Relaxed structures: Fm-3m HfC(100) on P63/mmc WSe2(0001)

7 cells of HfC(100) on 8 of WSe2(0001), with [011] along [11-20]; the film is strained by +0.7% and −0.3% in the plane and +0.1% along its normal. The learned potential PET-MAD placed the film on the substrate, for up to three pairs of terminations. DFT then relaxed up to 6 Å on each side of the interface, with the rest of the substrate held and the rest of the film rigid, and the same atoms of each slab alone.

The strained slab of Fm-3m HfC(100) alone (35 C and 35 Hf atoms), relaxed in r2SCAN+rVV10:
70
Lattice="3.2993 0 0 0 22.8584 0 0 0 22.4" pbc="T T F"
C 0.746 0.667 6.573
C 0.746 3.933 6.573
C 0.746 7.198 6.573
C 0.746 10.463 6.573
C 0.746 13.729 6.573
C 0.746 16.994 6.573
C 0.746 20.26 6.573
Hf 2.396 2.301 6.651
Hf 2.396 5.566 6.651
Hf 2.396 8.832 6.651
Hf 2.396 12.097 6.651
Hf 2.396 15.363 6.651
Hf 2.396 18.628 6.651
Hf 2.396 21.894 6.651
Hf 0.746 0.668 8.903
C 2.396 2.301 8.872
Hf 0.746 3.934 8.903
C 2.396 5.566 8.872
Hf 0.746 7.199 8.903
C 2.396 8.832 8.872
Hf 0.746 10.465 8.903
C 2.396 12.097 8.872
Hf 0.746 13.73 8.903
C 2.396 15.363 8.872
Hf 0.746 16.996 8.903
C 2.396 18.628 8.872
Hf 0.746 20.261 8.903
C 2.396 21.894 8.872
C 0.747 0.668 11.201
Hf 2.396 2.301 11.201
C 0.747 3.934 11.201
Hf 2.396 5.567 11.201
C 0.747 7.199 11.201
Hf 2.396 8.832 11.201
C 0.747 10.465 11.201
Hf 2.396 12.098 11.201
C 0.747 13.73 11.201
Hf 2.396 15.363 11.201
C 0.747 16.996 11.201
Hf 2.396 18.628 11.201
C 0.747 20.261 11.201
Hf 2.396 21.894 11.201
Hf 0.747 0.669 13.476
C 2.394 2.299 13.53
Hf 0.747 3.935 13.476
C 2.394 5.564 13.53
Hf 0.747 7.2 13.476
C 2.394 8.83 13.53
Hf 0.747 10.466 13.476
C 2.394 12.095 13.53
Hf 0.747 13.731 13.476
C 2.394 15.361 13.53
Hf 0.747 16.997 13.476
C 2.394 18.626 13.53
Hf 0.747 20.262 13.476
C 2.394 21.892 13.53
Hf 2.396 2.301 15.733
Hf 2.396 5.567 15.733
Hf 2.396 8.832 15.733
Hf 2.396 12.097 15.733
Hf 2.396 15.363 15.733
Hf 2.396 18.628 15.733
Hf 2.396 21.894 15.733
C 0.745 0.666 15.812
C 0.745 3.931 15.812
C 0.745 7.197 15.812
C 0.745 10.462 15.812
C 0.745 13.728 15.812
C 0.745 16.993 15.812
C 0.745 20.259 15.812
